Relaxed point defects in K3Cu3SeS2 (Cmcm)

Each is one defect in a periodic cell, named by the atoms that it adds and removes. Nearby atoms may have rearranged, and its site needn't be the most stable one. Unless it was free, the lattice is the bulk crystal's, which may come from another functional.

One S vacancy (Cu18K18S11Se6, charge +2), loosely relaxed in r2SCAN+rVV10:
53
Lattice="6.0128 -3.4719 -9.4461 -6.0128 -3.4719 -9.4461 0 6.9437 -9.4461" pbc="T T T"
K -0.104 -0.02 -23.49
S 2.009 1.159 -21.366
Cu 3.93 2.361 -21.401
Cu 0.005 -4.738 -21.263
Cu 2.103 -1.101 -21.261
Cu 0 2.213 -21.255
Cu -3.918 2.374 -21.252
Se 0.023 -2.326 -21.211
Cu -2.078 -1.114 -21.18
S -2.003 1.161 -21.198
K 2.107 3.401 -19.048
K 0.017 0.004 -18.948
K -2.033 3.463 -18.878
Se -0.082 -4.603 -16.532
Cu -0.063 -2.231 -16.533
Cu 3.912 -1.685 -16.532
S -2.001 -1.166 -16.527
S 1.869 -1.149 -16.533
Cu -2.057 1.037 -16.536
Cu 2.13 1.086 -16.533
S -3.947 2.197 -16.53
Se -0.007 2.23 -16.532
S 4.004 2.312 -16.548
Cu -4.521 4.23 -16.528
K 1.978 -3.442 -14.196
K -2.031 3.431 -14.199
K -2.028 -3.454 -14.089
K -3.971 -0.008 -14.091
K -0.014 -0.016 -14.09
K 4 0.097 -14.051
K 2.101 3.395 -14.044
S 4.014 -2.316 -11.921
Se 0.011 4.621 -11.919
S -4.003 -2.313 -11.764
Se 0.006 -2.32 -11.759
Cu 2.095 -1.111 -11.81
S -2.001 1.156 -11.765
S 2.007 1.151 -11.752
Cu -0.003 2.2 -11.806
Cu -2.089 -1.106 -11.75
K 5.909 -3.5 -9.601
K -2.011 3.573 -9.597
K 3.983 -0.019 -9.502
K 2.004 3.487 -9.506
K -3.993 0.006 -9.429
K 0.01 0.002 -9.431
Cu 0.609 -2.563 -7.085
Cu 3.852 -2.4 -7.079
S 2.071 -1.04 -7.083
Cu 2.12 1.175 -7.09
Se 0.064 2.363 -7.087
Cu 0.004 4.797 -7.083
K 0.039 0.021 -4.754

One S vacancy (Cu18K18S11Se6, charge -2), loosely relaxed in r2SCAN+rVV10:
53
Lattice="6.0128 -3.4719 -9.4461 -6.0128 -3.4719 -9.4461 0 6.9437 -9.4461" pbc="T T T"
K 0.017 0.023 -28.234
K 0.219 0.128 -23.755
Se -0.024 -2.319 -21.274
Cu -2.098 -1.086 -21.347
S -2.032 1.165 -21.277
Cu 3.851 2.335 -21.255
Cu -0.032 -4.728 -21.243
Cu 2.055 -1.132 -21.178
Cu -0.028 2.201 -21.244
Cu -3.951 2.363 -21.222
S 1.958 1.132 -21.119
K -0.087 0.012 -18.87
K 3.929 -0.128 -18.775
K 2.063 -3.452 -18.738
Se -0.072 -4.562 -16.579
Cu -2.142 1.103 -16.563
Se -0.107 2.435 -16.573
Cu -0.093 -2.177 -16.541
S -2.092 -1.151 -16.539
S 1.856 -1.073 -16.52
Cu 1.983 1.169 -16.538
S -4.059 2.245 -16.539
S 3.944 2.325 -16.526
K 1.985 -3.348 -14.258
K 3.965 -0.076 -14.302
K -2.063 -3.474 -14.19
K -4.05 -0.02 -14.199
K -0.088 0.035 -14.226
K 1.926 3.529 -14.226
K -2.056 3.225 -14.022
S 2.018 1.165 -11.99
Se -0.015 -2.335 -11.909
Cu 2.108 -1.112 -11.909
S -4.042 -2.315 -11.796
S 3.993 -2.332 -11.764
Cu -2.12 -1.119 -11.78
S -2.019 1.129 -11.76
Cu -0.004 2.211 -11.816
Se -0.027 4.613 -11.694
K 0.301 0.004 -9.7
K 3.956 0.025 -9.458
K -2.142 -3.37 -9.379
K 1.944 -3.434 -9.425
K 1.988 3.449 -9.418
Cu -1.421 0.159 -7.433
Cu -0.27 -1.985 -7.187
Cu 3.887 -2.34 -7.08
Cu 2.045 1.074 -7.078
Se -0.069 2.198 -7.114
Cu -0.052 4.7 -7.077
S 1.918 -1.178 -7.048
Cu -2.563 -1.708 -6.611
K -0.064 -0.067 -4.652

One Se vacancy (Cu18K18S12Se5, charge +2), relaxed in r2SCAN+rVV10:
53
Lattice="6.0128 -3.4719 -9.4461 -6.0128 -3.4719 -9.4461 0 6.9437 -9.4461" pbc="T T T"
K 0.003 -0.029 -23.656
S -1.995 1.162 -21.368
S 2.006 1.161 -21.361
Cu 0.003 2.229 -21.404
Cu -2.088 -1.102 -21.255
Cu 2.09 -1.105 -21.251
Cu -3.914 2.374 -21.255
Cu 3.915 2.379 -21.256
Cu 0.003 -4.729 -21.206
Se 0.004 -2.313 -21.219
K -0.002 0.108 -19.056
K 0.002 -6.923 -18.855
K -3.965 0.006 -18.927
K 3.967 0.011 -18.927
Cu 0.001 -1.614 -16.536
S -2.079 -1.154 -16.532
S 2.078 -1.147 -16.531
Cu -2.068 1.109 -16.528
Cu 2.068 1.118 -16.529
S -4.036 2.229 -16.528
S 4.037 2.234 -16.53
Se -0.003 2.31 -16.545
Cu -3.38 4.26 -16.534
Cu 3.394 4.265 -16.538
K -2.051 -3.459 -14.205
K 2.049 -3.464 -14.21
K -3.994 -0.012 -14.101
K 3.999 -0.007 -14.103
K -0.005 0.114 -14.034
K -1.938 3.418 -14.024
K 1.936 3.422 -14.03
Se 0.004 -2.301 -11.928
S -4.006 -2.313 -11.761
S 4.015 -2.309 -11.769
Cu -2.104 -1.099 -11.801
Cu 2.104 -1.101 -11.803
S -2.003 1.16 -11.732
S 2.012 1.16 -11.745
Cu 0.002 2.231 -11.711
Se 0.004 4.654 -11.73
K -1.934 -3.525 -9.61
K 1.933 -3.524 -9.608
K 0.001 -0.029 -9.486
K -3.997 -0.007 -9.42
K 3.997 -0.004 -9.426
Cu -0.009 -2.246 -7.081
S -1.955 -1.094 -7.085
S 1.949 -1.109 -7.087
Cu -2.04 1.138 -7.089
Cu 2.046 1.122 -7.089
Se 0.005 2.306 -7.081
Cu 0 4.663 -7.088
K 0.001 0.01 -4.653

One Se vacancy (Cu18K18S12Se5, charge -2), loosely relaxed in r2SCAN+rVV10:
53
Lattice="6.0128 -3.4719 -9.4461 -6.0128 -3.4719 -9.4461 0 6.9437 -9.4461" pbc="T T T"
K 0.006 0.036 -23.659
Cu -0.003 -4.732 -21.278
Se 0 -2.313 -21.288
Cu -2.097 -1.099 -21.252
Cu 2.089 -1.1 -21.263
Cu 3.906 2.377 -21.257
S -2.007 1.161 -21.226
S 2.004 1.161 -21.245
Cu -0.007 2.206 -21.215
Cu -3.923 2.379 -21.235
K 1.996 -3.486 -18.853
K -3.994 -0.005 -18.88
K 3.984 -0.01 -18.885
K -0.012 -6.851 -18.824
K -1.977 -3.515 -18.84
K 0.004 -0.072 -18.839
Cu -0.026 -2.41 -16.606
S 4.008 2.341 -16.558
S -2.011 -1.163 -16.512
S 1.978 -1.182 -16.511
Cu -2.097 1.1 -16.518
Cu 2.097 1.097 -16.53
S -4.031 2.324 -16.544
Se -0.01 2.322 -16.544
K -1.974 -3.475 -14.214
K 1.935 -3.5 -14.23
K 0.007 -0.062 -14.222
K -3.993 0.008 -14.188
K 3.982 0.02 -14.193
K -2.018 3.478 -14.172
K 2.081 3.505 -14.214
S -4.004 -2.311 -11.861
Cu 0.004 2.209 -11.87
Se 0.008 -2.311 -11.79
S 4.006 -2.311 -11.835
Cu -2.102 -1.098 -11.794
Cu 2.098 -1.095 -11.81
S -2 1.159 -11.814
S 2.013 1.158 -11.764
Se 0.004 4.635 -11.795
K -2.027 -3.464 -9.438
K 2.074 -3.442 -9.393
K -0.008 0.013 -9.44
Cu -3.896 -2.383 -7.075
Cu 0.003 -2.204 -7.092
S 2.003 -1.155 -7.096
S -2.029 -1.147 -7.059
Cu -2.112 1.118 -7.065
Cu 2.091 1.103 -7.095
Se -0.004 2.317 -7.081
Cu -0.022 4.744 -7.116
Cu 4.069 -2.261 -7.005
K 0.002 -0.009 -4.738

One interstitial S atom (Cu18K18S13Se6, charge -2), relaxed in r2SCAN+rVV10:
55
Lattice="6.0128 -3.4719 -9.4461 -6.0128 -3.4719 -9.4461 0 6.9437 -9.4461" pbc="T T T"
K -0.053 -0.032 -23.613
S 2.024 1.167 -21.441
Cu 3.909 2.376 -21.436
Cu 0.013 -4.744 -21.319
Se 0 -2.314 -21.252
Cu 2.107 -1.109 -21.321
S -2.001 1.145 -21.261
Cu 0.001 2.224 -21.315
Cu -3.914 2.371 -21.29
Cu -2.096 -1.104 -20.662
K 0.344 0.183 -19.028
K 2 -3.464 -18.902
K 3.981 0.005 -18.95
K -2.014 3.403 -18.887
S -2.015 -1.146 -18.209
Se -0.013 -4.621 -16.575
Cu -3.476 -2.18 -16.627
Cu -0.366 -1.971 -16.614
S 1.932 -1.159 -16.588
Cu -2.109 0.647 -16.622
Cu 2.105 1.099 -16.559
S -3.997 2.256 -16.584
Se 0.001 2.299 -16.57
S 3.995 2.32 -16.583
S -1.999 -1.156 -15.14
K 1.911 -3.402 -14.292
K -2.021 3.322 -14.297
K 3.994 0.059 -14.166
K -2.002 -3.764 -14.102
K -4.256 0.15 -14.133
K 0.262 0.132 -14.108
K 2.098 3.419 -14.138
S 4.013 -2.331 -11.991
Cu -2.102 -1.1 -12.016
Se -0.032 4.647 -12.003
Cu 2.084 -1.109 -11.864
S -4.012 -2.324 -11.773
Se 0.012 -2.319 -11.769
S -1.999 1.168 -11.77
S 2.018 1.165 -11.81
Cu -0.004 2.203 -11.843
K 4.015 -0.386 -9.58
K 1.661 3.675 -9.559
K 2.039 -3.474 -9.493
K 0.064 0.03 -9.436
Cu -3.932 -2.406 -7.117
Cu 3.912 -2.376 -7.107
Cu 0.051 -2.215 -7.104
S -2.003 -1.162 -7.099
S 2.044 -1.101 -7.131
Cu -2.121 1.131 -7.119
Se -0.015 2.336 -7.129
Cu -0.025 4.753 -7.121
K 0.136 0.07 -4.855
K -0.003 -0.005 -0.055

One interstitial Se atom (Cu18K18S12Se7, charge -2), loosely relaxed in r2SCAN+rVV10:
55
Lattice="6.0128 -3.4719 -9.4461 -6.0128 -3.4719 -9.4461 0 6.9437 -9.4461" pbc="T T T"
K -0.055 -0.034 -23.615
S 2.027 1.167 -21.453
Cu 3.909 2.376 -21.435
Cu 0.014 -4.743 -21.326
Se 0.004 -2.317 -21.264
Cu 2.11 -1.111 -21.328
S -2.001 1.153 -21.292
Cu 0.001 2.224 -21.326
Cu -3.914 2.374 -21.311
Cu -2.102 -1.103 -20.772
K 0.398 0.198 -19.035
K 1.994 -3.46 -18.897
K -2.016 3.39 -18.885
Se -2.014 -1.144 -18.236
Se -0.012 -4.622 -16.565
Cu -3.548 -2.203 -16.573
Cu -0.318 -2.007 -16.556
S 1.945 -1.16 -16.569
Cu -2.103 0.717 -16.561
Cu 2.11 1.099 -16.552
S -4.001 2.268 -16.565
Se 0.002 2.299 -16.561
S 3.997 2.319 -16.597
S -2.006 -1.158 -15.138
K 1.918 -3.407 -14.284
K -2.022 3.331 -14.289
K 3.994 0.062 -14.167
K -2 -3.753 -14.106
K -4.25 0.144 -14.131
K 0.261 0.129 -14.108
K 2.093 3.419 -14.149
S 4.015 -2.334 -12.003
Cu -2.102 -1.099 -12.016
Se -0.037 4.65 -12.018
Cu 2.082 -1.113 -11.878
Cu -0.005 2.203 -11.859
S -4.013 -2.324 -11.767
Se 0.011 -2.32 -11.763
S -1.998 1.169 -11.762
S 2.009 1.158 -11.841
K 4.01 -0.439 -9.587
K 1.623 3.713 -9.567
K 2.032 -3.474 -9.491
K -2.026 3.471 -9.503
K 0.075 0.034 -9.435
Cu -3.931 -2.399 -7.105
Cu 3.912 -2.378 -7.101
Cu 0.043 -2.218 -7.095
S -2.002 -1.162 -7.101
S 2.036 -1.113 -7.114
Cu -2.113 1.128 -7.106
Se -0.01 2.333 -7.118
Cu -0.023 4.752 -7.112
K 0.127 0.068 -4.848
K 0.003 -0.001 -0.055

One interstitial K atom (Cu18K19S12Se6, charge +1), loosely relaxed in r2SCAN+rVV10:
55
Lattice="6.0128 -3.4719 -9.4461 -6.0128 -3.4719 -9.4461 0 6.9437 -9.4461" pbc="T T T"
K 0.054 0 -23.561
Cu -2.112 -1.02 -21.361
Cu -0.013 -4.745 -21.295
Cu 3.908 2.373 -21.26
Se -0.01 -2.314 -21.235
Cu 2.101 -1.114 -21.208
S 2.008 1.148 -21.228
S -1.997 1.191 -21.208
Cu 0.007 2.219 -21.243
Cu -3.915 2.384 -21.241
K 2.016 -3.461 -18.853
K 3.994 -0.007 -18.857
K -2.053 -2.378 -18.844
K -4.065 0.12 -18.836
K 0.085 0.083 -18.844
K -5.772 3.322 -18.831
K 1.823 3.259 -18.845
Se -0.023 -4.609 -16.468
S 1.997 -1.149 -16.51
Cu 2.092 1.104 -16.456
S 4.006 2.316 -16.511
Cu -0.007 -2.175 -16.425
Cu -2.1 1.132 -16.424
S -4.007 2.33 -16.444
Se -0.016 2.326 -16.437
S -2.008 -1.094 -16.222
K 1.977 -3.491 -14.183
K 3.997 0.036 -14.189
K -2.008 -3.445 -14.073
K -4.015 0.02 -14.082
K 0.021 0.026 -14.079
K -2.028 3.491 -14.115
K 1.947 3.467 -14.108
S 4.012 -2.353 -12.174
Cu 2.127 -1.091 -11.843
S 2.014 1.172 -11.789
Cu -0.004 2.223 -11.754
Se -0.006 4.64 -11.776
S -4.008 -2.301 -11.746
Se 0.032 -2.304 -11.744
Cu -2.083 -1.096 -11.748
S -1.995 1.162 -11.746
K -2.011 -3.443 -9.393
K 3.986 -1.674 -9.38
K 0.003 0.008 -9.406
S -2.005 -1.146 -7.063
Cu -2.098 1.112 -7.056
Se 0.005 2.326 -7.059
Cu -3.912 -2.346 -7.032
Cu -0.001 -2.195 -7.039
S 2.018 -1.15 -7.015
Cu 2.095 1.12 -6.969
Cu 0.002 4.736 -7.003
Cu 3.898 -2.429 -6.764
K 0.038 -0.025 -4.733

S in place of one Cu atom (Cu17K18S13Se6, charge +1), relaxed in r2SCAN+rVV10:
54
Lattice="6.0128 -3.4719 -9.4461 -6.0128 -3.4719 -9.4461 0 6.9437 -9.4461" pbc="T T T"
K -0.018 0.014 -23.589
Cu -0.004 -4.73 -21.255
Se -0.005 -2.321 -21.283
Cu -2.094 -1.11 -21.3
S -2.003 1.165 -21.302
S 2.007 1.162 -21.262
Cu 0.006 2.226 -21.282
Cu -3.941 2.377 -21.278
Cu 3.909 2.367 -21.251
Cu 2.078 -1.096 -21.245
K -3.944 0.031 -18.964
K -0.042 0.032 -18.955
K -2.03 3.407 -18.984
K 2.011 -3.408 -18.879
Se -0.02 -4.579 -16.529
Cu -0.057 -2.158 -16.532
S -2.034 -1.114 -16.533
S 1.763 -0.958 -16.537
Cu -2.094 1.139 -16.529
Cu 2.122 1.18 -16.533
S -4.01 2.321 -16.535
Se -0.012 2.315 -16.534
S 4.013 2.385 -16.532
K 2.024 -3.407 -14.177
K 3.976 -0.141 -14.241
K -2.023 -3.438 -14.146
K -3.946 0.026 -14.102
K -0.036 0.032 -14.116
K -2.027 3.412 -14.08
K 2.032 3.474 -14.141
S -4.007 -2.307 -11.794
Se 0.007 -2.304 -11.794
S 4.011 -2.314 -11.802
Cu -2.097 -1.098 -11.777
Cu 2.096 -1.095 -11.803
S -2.004 1.162 -11.773
S 2.012 1.159 -11.822
Cu 0.003 2.212 -11.791
Se -0.007 4.628 -11.802
K 2.046 -3.47 -9.484
K 5.983 -3.454 -9.486
K 3.989 0.019 -9.476
K -0.011 0.035 -9.427
K -2.036 3.344 -9.379
Cu -4.039 -2.402 -7.087
Cu 0.138 -2.293 -7.089
Cu 3.916 -2.318 -7.079
S -1.966 -1.54 -7.086
S 2.022 -1.111 -7.082
S -2.064 0.558 -7.085
Cu 2.103 1.151 -7.083
Se 0.202 2.473 -7.085
Cu -0.017 4.781 -7.085
K -0.026 0.036 -4.734
